Relaxed structures from a DFT study of atomic H adsorbed on Mo(110) precovered with 5.3 H per nm²

They can include metastable forms and reference structures, such as a clean host or a free molecule. Learned potentials proposed many of the starting structures, and made any amorphous part.

A slab (H6Mo64), relaxed in rev-vdW-DF2 with the first 32 atoms held:
70
Lattice="10.9074 0 0 -3.6358 10.2836 0 0 0 22.5" pbc="T T F"
Mo 0 0 6
Mo 2.727 0 6
Mo 5.454 0 6
Mo 8.181 0 6
Mo -0.909 2.571 6
Mo 1.818 2.571 6
Mo 4.545 2.571 6
Mo 7.272 2.571 6
Mo -1.818 5.142 6
Mo 0.909 5.142 6
Mo 3.636 5.142 6
Mo 6.363 5.142 6
Mo -2.727 7.713 6
Mo 0 7.713 6
Mo 2.727 7.713 6
Mo 5.454 7.713 6
Mo 0.909 1.285 8.226
Mo 3.636 1.285 8.226
Mo 6.363 1.285 8.226
Mo 9.089 1.285 8.226
Mo 0 3.856 8.226
Mo 2.727 3.856 8.226
Mo 5.454 3.856 8.226
Mo 8.181 3.856 8.226
Mo -0.909 6.427 8.226
Mo 1.818 6.427 8.226
Mo 4.545 6.427 8.226
Mo 7.272 6.427 8.226
Mo -1.818 8.998 8.226
Mo 0.909 8.998 8.226
Mo 3.636 8.998 8.226
Mo 6.363 8.998 8.226
Mo 7.262 2.574 10.447
Mo -0.01 7.716 10.447
Mo 0.001 0.001 10.467
Mo 2.729 0.001 10.467
Mo 5.455 0.002 10.465
Mo 8.18 -0.001 10.465
Mo 1.824 2.563 10.451
Mo 4.552 2.569 10.456
Mo 9.996 2.573 10.468
Mo -1.817 5.144 10.466
Mo 0.908 5.141 10.465
Mo 3.636 5.142 10.467
Mo 6.365 5.142 10.467
Mo -2.72 7.711 10.455
Mo 2.724 7.715 10.468
Mo 5.46 7.705 10.451
Mo 0.907 1.295 12.642
Mo 3.631 1.31 12.626
Mo 6.363 1.296 12.63
Mo 9.079 1.291 12.609
Mo 0.021 3.845 12.611
Mo 5.496 3.822 12.623
Mo 8.192 3.837 12.624
Mo 2.712 3.852 12.619
Mo -0.909 6.438 12.63
Mo 1.807 6.433 12.609
Mo 4.543 6.437 12.642
Mo 7.266 6.451 12.626
Mo -1.775 8.964 12.623
Mo 0.92 8.979 12.624
Mo 3.657 8.987 12.611
Mo 6.349 8.993 12.619
H 2.209 0.372 13.725
H 10.369 0.376 13.712
H -1.287 4.767 13.713
H 3.097 5.518 13.712
H 5.845 5.513 13.725
H 2.349 9.909 13.713

A slab (H6Mo64), relaxed in rev-vdW-DF2 with the first 32 atoms held:
70
Lattice="10.9074 0 0 -3.6358 10.2836 0 0 0 22.5" pbc="T T F"
Mo 0 0 6
Mo 2.727 0 6
Mo 5.454 0 6
Mo 8.181 0 6
Mo -0.909 2.571 6
Mo 1.818 2.571 6
Mo 4.545 2.571 6
Mo 7.272 2.571 6
Mo -1.818 5.142 6
Mo 0.909 5.142 6
Mo 3.636 5.142 6
Mo 6.363 5.142 6
Mo -2.727 7.713 6
Mo 0 7.713 6
Mo 2.727 7.713 6
Mo 5.454 7.713 6
Mo 0.909 1.285 8.226
Mo 3.636 1.285 8.226
Mo 6.363 1.285 8.226
Mo 9.089 1.285 8.226
Mo 0 3.856 8.226
Mo 2.727 3.856 8.226
Mo 5.454 3.856 8.226
Mo 8.181 3.856 8.226
Mo -0.909 6.427 8.226
Mo 1.818 6.427 8.226
Mo 4.545 6.427 8.226
Mo 7.272 6.427 8.226
Mo -1.818 8.998 8.226
Mo 0.909 8.998 8.226
Mo 3.636 8.998 8.226
Mo 6.363 8.998 8.226
Mo 2.729 0.005 10.461
Mo 1.823 2.567 10.452
Mo 4.541 2.566 10.464
Mo 7.276 2.574 10.456
Mo 9.999 2.567 10.467
Mo 0.919 5.137 10.453
Mo 3.639 5.136 10.465
Mo 6.364 5.136 10.453
Mo 9.089 5.137 10.463
Mo -2.722 7.707 10.461
Mo 0.003 7.709 10.459
Mo 2.729 7.71 10.469
Mo 5.462 7.711 10.457
Mo 1.82 10.281 10.463
Mo 4.551 10.282 10.458
Mo 7.27 10.281 10.47
Mo 0.952 1.264 12.61
Mo 3.614 1.288 12.615
Mo 6.364 1.277 12.618
Mo 9.075 1.274 12.639
Mo 2.741 3.835 12.628
Mo 5.484 3.837 12.594
Mo 0.009 3.863 12.614
Mo 8.168 3.861 12.61
Mo -0.881 6.415 12.595
Mo 1.822 6.419 12.637
Mo 4.595 6.396 12.616
Mo 7.3 6.415 12.631
Mo -1.775 8.951 12.621
Mo 0.907 8.995 12.641
Mo 3.678 8.983 12.614
Mo 6.355 8.989 12.643
H 4.902 0.383 13.729
H 10.385 0.372 13.714
H 9.466 2.952 13.707
H 3.117 5.495 13.722
H 2.21 8.082 13.718
H 7.638 8.072 13.742

A slab (H6Mo64), relaxed in rev-vdW-DF2 with the first 32 atoms held:
70
Lattice="10.9074 0 0 -3.6358 10.2836 0 0 0 22.5" pbc="T T F"
Mo 0 0 6
Mo 2.727 0 6
Mo 5.454 0 6
Mo 8.181 0 6
Mo -0.909 2.571 6
Mo 1.818 2.571 6
Mo 4.545 2.571 6
Mo 7.272 2.571 6
Mo -1.818 5.142 6
Mo 0.909 5.142 6
Mo 3.636 5.142 6
Mo 6.363 5.142 6
Mo -2.727 7.713 6
Mo 0 7.713 6
Mo 2.727 7.713 6
Mo 5.454 7.713 6
Mo 0.909 1.285 8.226
Mo 3.636 1.285 8.226
Mo 6.363 1.285 8.226
Mo 9.089 1.285 8.226
Mo 0 3.856 8.226
Mo 2.727 3.856 8.226
Mo 5.454 3.856 8.226
Mo 8.181 3.856 8.226
Mo -0.909 6.427 8.226
Mo 1.818 6.427 8.226
Mo 4.545 6.427 8.226
Mo 7.272 6.427 8.226
Mo -1.818 8.998 8.226
Mo 0.909 8.998 8.226
Mo 3.636 8.998 8.226
Mo 6.363 8.998 8.226
Mo 2.731 0.001 10.458
Mo 8.186 0.001 10.46
Mo 1.823 2.57 10.454
Mo 4.542 2.565 10.467
Mo 7.276 2.572 10.454
Mo 9.997 2.569 10.464
Mo -1.816 5.137 10.462
Mo 0.909 5.138 10.458
Mo 3.637 5.136 10.468
Mo 6.375 5.133 10.453
Mo -2.722 7.709 10.466
Mo 0.001 7.713 10.457
Mo 2.729 7.708 10.463
Mo 5.465 7.709 10.456
Mo -3.634 10.282 10.469
Mo 1.816 10.279 10.464
Mo 6.397 1.244 12.615
Mo 0.914 1.29 12.616
Mo 3.616 1.278 12.641
Mo 9.062 1.288 12.61
Mo 2.72 3.849 12.634
Mo 5.509 3.827 12.611
Mo 8.191 3.841 12.618
Mo -0.008 3.866 12.596
Mo -0.874 6.414 12.598
Mo 1.824 6.428 12.637
Mo 4.59 6.41 12.614
Mo 7.295 6.401 12.63
Mo -1.77 8.97 12.619
Mo 0.907 8.997 12.64
Mo 3.674 8.963 12.618
Mo 6.362 8.98 12.643
H 4.914 0.376 13.732
H 10.362 0.377 13.707
H 4.028 2.946 13.711
H 3.123 5.511 13.715
H 2.195 8.087 13.735
H 7.664 8.061 13.724

A slab (H6Mo64), relaxed in rev-vdW-DF2 with the first 32 atoms held:
70
Lattice="10.9074 0 0 -3.6358 10.2836 0 0 0 22.5" pbc="T T F"
Mo 0 0 6
Mo 2.727 0 6
Mo 5.454 0 6
Mo 8.181 0 6
Mo -0.909 2.571 6
Mo 1.818 2.571 6
Mo 4.545 2.571 6
Mo 7.272 2.571 6
Mo -1.818 5.142 6
Mo 0.909 5.142 6
Mo 3.636 5.142 6
Mo 6.363 5.142 6
Mo -2.727 7.713 6
Mo 0 7.713 6
Mo 2.727 7.713 6
Mo 5.454 7.713 6
Mo 0.909 1.285 8.226
Mo 3.636 1.285 8.226
Mo 6.363 1.285 8.226
Mo 9.089 1.285 8.226
Mo 0 3.856 8.226
Mo 2.727 3.856 8.226
Mo 5.454 3.856 8.226
Mo 8.181 3.856 8.226
Mo -0.909 6.427 8.226
Mo 1.818 6.427 8.226
Mo 4.545 6.427 8.226
Mo 7.272 6.427 8.226
Mo -1.818 8.998 8.226
Mo 0.909 8.998 8.226
Mo 3.636 8.998 8.226
Mo 6.363 8.998 8.226
Mo -3.631 10.28 10.444
Mo 1.815 10.281 10.448
Mo 8.184 0.001 10.468
Mo -0.908 2.568 10.464
Mo 1.816 2.571 10.468
Mo 4.551 2.569 10.465
Mo 7.274 2.568 10.459
Mo -1.819 5.144 10.452
Mo 0.906 5.142 10.464
Mo 3.64 5.136 10.452
Mo 6.37 5.144 10.46
Mo -2.727 7.717 10.469
Mo 0.008 7.712 10.459
Mo 2.727 7.715 10.464
Mo 5.454 7.713 10.46
Mo -0.908 10.276 10.465
Mo 0.911 1.268 12.62
Mo 3.697 1.261 12.619
Mo 6.383 1.267 12.617
Mo 9.119 1.278 12.613
Mo 0.008 3.859 12.612
Mo 2.731 3.862 12.643
Mo 5.44 3.874 12.627
Mo 8.194 3.851 12.645
Mo -0.873 6.402 12.645
Mo 1.829 6.412 12.602
Mo 4.548 6.415 12.627
Mo 7.254 6.417 12.609
Mo -1.846 9.03 12.613
Mo 0.931 8.983 12.632
Mo 3.618 9.001 12.613
Mo 6.389 8.989 12.627
H 7.808 2.191 13.718
H 1.298 2.937 13.713
H 4.02 2.956 13.737
H 8.558 5.519 13.727
H -0.539 8.092 13.712
H 4.935 8.077 13.707

A slab (H7Mo64), relaxed in rev-vdW-DF2 with the first 32 atoms held:
71
Lattice="10.9074 0 0 -3.6358 10.2836 0 0 0 20" pbc="T T F"
Mo 0 0 6
Mo 2.727 0 6
Mo 5.454 0 6
Mo 8.181 0 6
Mo -0.909 2.571 6
Mo 1.818 2.571 6
Mo 4.545 2.571 6
Mo 7.272 2.571 6
Mo -1.818 5.142 6
Mo 0.909 5.142 6
Mo 3.636 5.142 6
Mo 6.363 5.142 6
Mo -2.727 7.713 6
Mo 0 7.713 6
Mo 2.727 7.713 6
Mo 5.454 7.713 6
Mo 0.909 1.285 8.226
Mo 3.636 1.285 8.226
Mo 6.363 1.285 8.226
Mo 9.089 1.285 8.226
Mo 0 3.856 8.226
Mo 2.727 3.856 8.226
Mo 5.454 3.856 8.226
Mo 8.181 3.856 8.226
Mo -0.909 6.427 8.226
Mo 1.818 6.427 8.226
Mo 4.545 6.427 8.226
Mo 7.272 6.427 8.226
Mo -1.818 8.998 8.226
Mo 0.909 8.998 8.226
Mo 3.636 8.998 8.226
Mo 6.363 8.998 8.226
Mo 7.279 2.566 10.449
Mo 8.186 0.002 10.46
Mo 1.825 2.569 10.451
Mo 4.545 2.566 10.468
Mo 9.998 2.565 10.465
Mo -1.814 5.136 10.463
Mo 0.911 5.139 10.458
Mo 3.638 5.137 10.465
Mo 6.373 5.137 10.456
Mo -2.726 7.709 10.47
Mo 0.005 7.713 10.456
Mo 2.729 7.708 10.464
Mo 5.462 7.71 10.455
Mo -3.634 10.281 10.465
Mo -0.903 10.282 10.457
Mo 1.816 10.279 10.466
Mo 0.918 1.285 12.617
Mo 3.623 1.275 12.64
Mo 6.408 1.256 12.613
Mo 9.072 1.286 12.615
Mo 0.026 3.843 12.594
Mo 2.73 3.847 12.636
Mo 5.497 3.836 12.611
Mo 8.204 3.834 12.633
Mo -0.859 6.389 12.621
Mo 1.82 6.424 12.64
Mo 4.59 6.403 12.616
Mo 7.27 6.414 12.644
Mo -1.78 8.98 12.613
Mo 0.902 8.987 12.641
Mo 3.671 8.962 12.616
Mo 6.357 8.984 12.642
H 4.939 0.365 13.714
H 10.377 0.371 13.711
H 4.029 2.935 13.719
H 3.126 5.503 13.717
H 8.575 5.489 13.727
H 2.193 8.078 13.738
H 7.659 8.073 13.724

A slab (H7Mo64), relaxed in rev-vdW-DF2 with the first 32 atoms held:
71
Lattice="10.9074 0 0 -3.6358 10.2836 0 0 0 20" pbc="T T F"
Mo 0 0 6
Mo 2.727 0 6
Mo 5.454 0 6
Mo 8.181 0 6
Mo -0.909 2.571 6
Mo 1.818 2.571 6
Mo 4.545 2.571 6
Mo 7.272 2.571 6
Mo -1.818 5.142 6
Mo 0.909 5.142 6
Mo 3.636 5.142 6
Mo 6.363 5.142 6
Mo -2.727 7.713 6
Mo 0 7.713 6
Mo 2.727 7.713 6
Mo 5.454 7.713 6
Mo 0.909 1.285 8.226
Mo 3.636 1.285 8.226
Mo 6.363 1.285 8.226
Mo 9.089 1.285 8.226
Mo 0 3.856 8.226
Mo 2.727 3.856 8.226
Mo 5.454 3.856 8.226
Mo 8.181 3.856 8.226
Mo -0.909 6.427 8.226
Mo 1.818 6.427 8.226
Mo 4.545 6.427 8.226
Mo 7.272 6.427 8.226
Mo -1.818 8.998 8.226
Mo 0.909 8.998 8.226
Mo 3.636 8.998 8.226
Mo 6.363 8.998 8.226
Mo 7.264 2.576 10.45
Mo -0.005 7.716 10.448
Mo 2.723 0.001 10.469
Mo 5.45 0 10.457
Mo 8.18 0.003 10.466
Mo 10.902 0.005 10.454
Mo 1.811 2.575 10.457
Mo 4.541 2.574 10.468
Mo 9.996 2.571 10.465
Mo -1.819 5.146 10.457
Mo 0.903 5.144 10.464
Mo 3.625 5.149 10.453
Mo 6.358 5.144 10.468
Mo 2.723 7.718 10.465
Mo 5.448 7.717 10.456
Mo 8.178 7.716 10.47
Mo 0.857 1.309 12.647
Mo 3.649 1.287 12.611
Mo 9.098 1.28 12.615
Mo 0.001 3.859 12.616
Mo 2.68 3.895 12.647
Mo 5.454 3.857 12.617
Mo -0.945 6.45 12.627
Mo 1.797 6.443 12.605
Mo 7.275 6.415 12.611
Mo 4.492 6.456 12.647
Mo -1.778 8.971 12.621
Mo 0.875 9.023 12.626
Mo 3.634 8.997 12.616
Mo 6.323 9.038 12.646
Mo 6.328 1.33 12.651
Mo 8.127 3.874 12.651
H 2.331 2.214 13.706
H 7.805 2.194 13.744
H -1.322 4.784 13.708
H 4.152 4.776 13.728
H 5.961 7.35 13.706
H -3.094 9.902 13.716
H 2.322 9.936 13.707

A slab (H7Mo64), relaxed in rev-vdW-DF2 with the first 32 atoms held:
71
Lattice="10.9074 0 0 -3.6358 10.2836 0 0 0 20" pbc="T T F"
Mo 0 0 6
Mo 2.727 0 6
Mo 5.454 0 6
Mo 8.181 0 6
Mo -0.909 2.571 6
Mo 1.818 2.571 6
Mo 4.545 2.571 6
Mo 7.272 2.571 6
Mo -1.818 5.142 6
Mo 0.909 5.142 6
Mo 3.636 5.142 6
Mo 6.363 5.142 6
Mo -2.727 7.713 6
Mo 0 7.713 6
Mo 2.727 7.713 6
Mo 5.454 7.713 6
Mo 0.909 1.285 8.226
Mo 3.636 1.285 8.226
Mo 6.363 1.285 8.226
Mo 9.089 1.285 8.226
Mo 0 3.856 8.226
Mo 2.727 3.856 8.226
Mo 5.454 3.856 8.226
Mo 8.181 3.856 8.226
Mo -0.909 6.427 8.226
Mo 1.818 6.427 8.226
Mo 4.545 6.427 8.226
Mo 7.272 6.427 8.226
Mo -1.818 8.998 8.226
Mo 0.909 8.998 8.226
Mo 3.636 8.998 8.226
Mo 6.363 8.998 8.226
Mo 2.73 0 10.456
Mo 8.189 0.001 10.466
Mo -0.906 2.568 10.464
Mo 1.821 2.572 10.451
Mo 4.543 2.568 10.464
Mo 7.276 2.565 10.454
Mo -1.813 5.136 10.46
Mo 0.91 5.141 10.462
Mo 3.635 5.139 10.465
Mo 6.371 5.143 10.46
Mo 0.007 7.712 10.452
Mo 2.729 7.705 10.464
Mo 5.461 7.707 10.452
Mo 8.18 7.71 10.466
Mo -3.63 10.281 10.461
Mo 1.816 10.281 10.466
Mo 0.931 1.27 12.62
Mo 3.628 1.285 12.636
Mo 6.389 1.286 12.629
Mo 9.099 1.277 12.639
Mo 0.011 3.845 12.591
Mo 5.49 3.828 12.617
Mo 8.19 3.833 12.634
Mo 2.725 3.853 12.635
Mo -0.885 6.414 12.624
Mo 1.815 6.43 12.638
Mo 4.595 6.408 12.618
Mo 7.267 6.423 12.62
Mo -1.795 8.989 12.597
Mo 0.892 8.993 12.631
Mo 3.685 8.953 12.631
Mo 6.412 8.956 12.632
H 4.928 0.369 13.706
H 7.662 0.369 13.727
H 10.405 0.363 13.725
H 4.012 2.943 13.73
H 3.12 5.509 13.712
H 8.573 5.502 13.72
H 2.188 8.09 13.728

A slab (H7Mo64), relaxed in rev-vdW-DF2 with the first 32 atoms held:
71
Lattice="10.9074 0 0 -3.6358 10.2836 0 0 0 20" pbc="T T F"
Mo 0 0 6
Mo 2.727 0 6
Mo 5.454 0 6
Mo 8.181 0 6
Mo -0.909 2.571 6
Mo 1.818 2.571 6
Mo 4.545 2.571 6
Mo 7.272 2.571 6
Mo -1.818 5.142 6
Mo 0.909 5.142 6
Mo 3.636 5.142 6
Mo 6.363 5.142 6
Mo -2.727 7.713 6
Mo 0 7.713 6
Mo 2.727 7.713 6
Mo 5.454 7.713 6
Mo 0.909 1.285 8.226
Mo 3.636 1.285 8.226
Mo 6.363 1.285 8.226
Mo 9.089 1.285 8.226
Mo 0 3.856 8.226
Mo 2.727 3.856 8.226
Mo 5.454 3.856 8.226
Mo 8.181 3.856 8.226
Mo -0.909 6.427 8.226
Mo 1.818 6.427 8.226
Mo 4.545 6.427 8.226
Mo 7.272 6.427 8.226
Mo -1.818 8.998 8.226
Mo 0.909 8.998 8.226
Mo 3.636 8.998 8.226
Mo 6.363 8.998 8.226
Mo 7.281 2.564 10.447
Mo 5.461 7.708 10.448
Mo 0.005 -0.001 10.462
Mo 2.729 -0.001 10.459
Mo 8.189 0.002 10.463
Mo 1.822 2.57 10.453
Mo 4.545 2.567 10.466
Mo 9.999 2.562 10.465
Mo -1.813 5.141 10.466
Mo 0.912 5.139 10.464
Mo 3.637 5.14 10.464
Mo 6.372 5.143 10.457
Mo 0.003 7.711 10.458
Mo 2.732 7.708 10.462
Mo 8.177 7.71 10.465
Mo 1.819 10.277 10.464
Mo 0.929 1.284 12.628
Mo 3.635 1.278 12.64
Mo 6.414 1.255 12.618
Mo 9.077 1.291 12.62
Mo 0.039 3.832 12.61
Mo 2.753 3.833 12.636
Mo 5.497 3.825 12.612
Mo 8.189 3.836 12.625
Mo -0.913 6.439 12.637
Mo 4.592 6.396 12.614
Mo 7.253 6.432 12.617
Mo -1.796 8.989 12.595
Mo 0.901 8.994 12.636
Mo 3.666 8.961 12.61
Mo 6.382 8.977 12.63
Mo 1.832 6.416 12.667
H 4.944 0.367 13.716
H 10.385 0.363 13.716
H 4.029 2.935 13.74
H 0.377 5.521 13.725
H 3.142 5.502 13.723
H 8.551 5.506 13.71
H 2.191 8.086 13.735
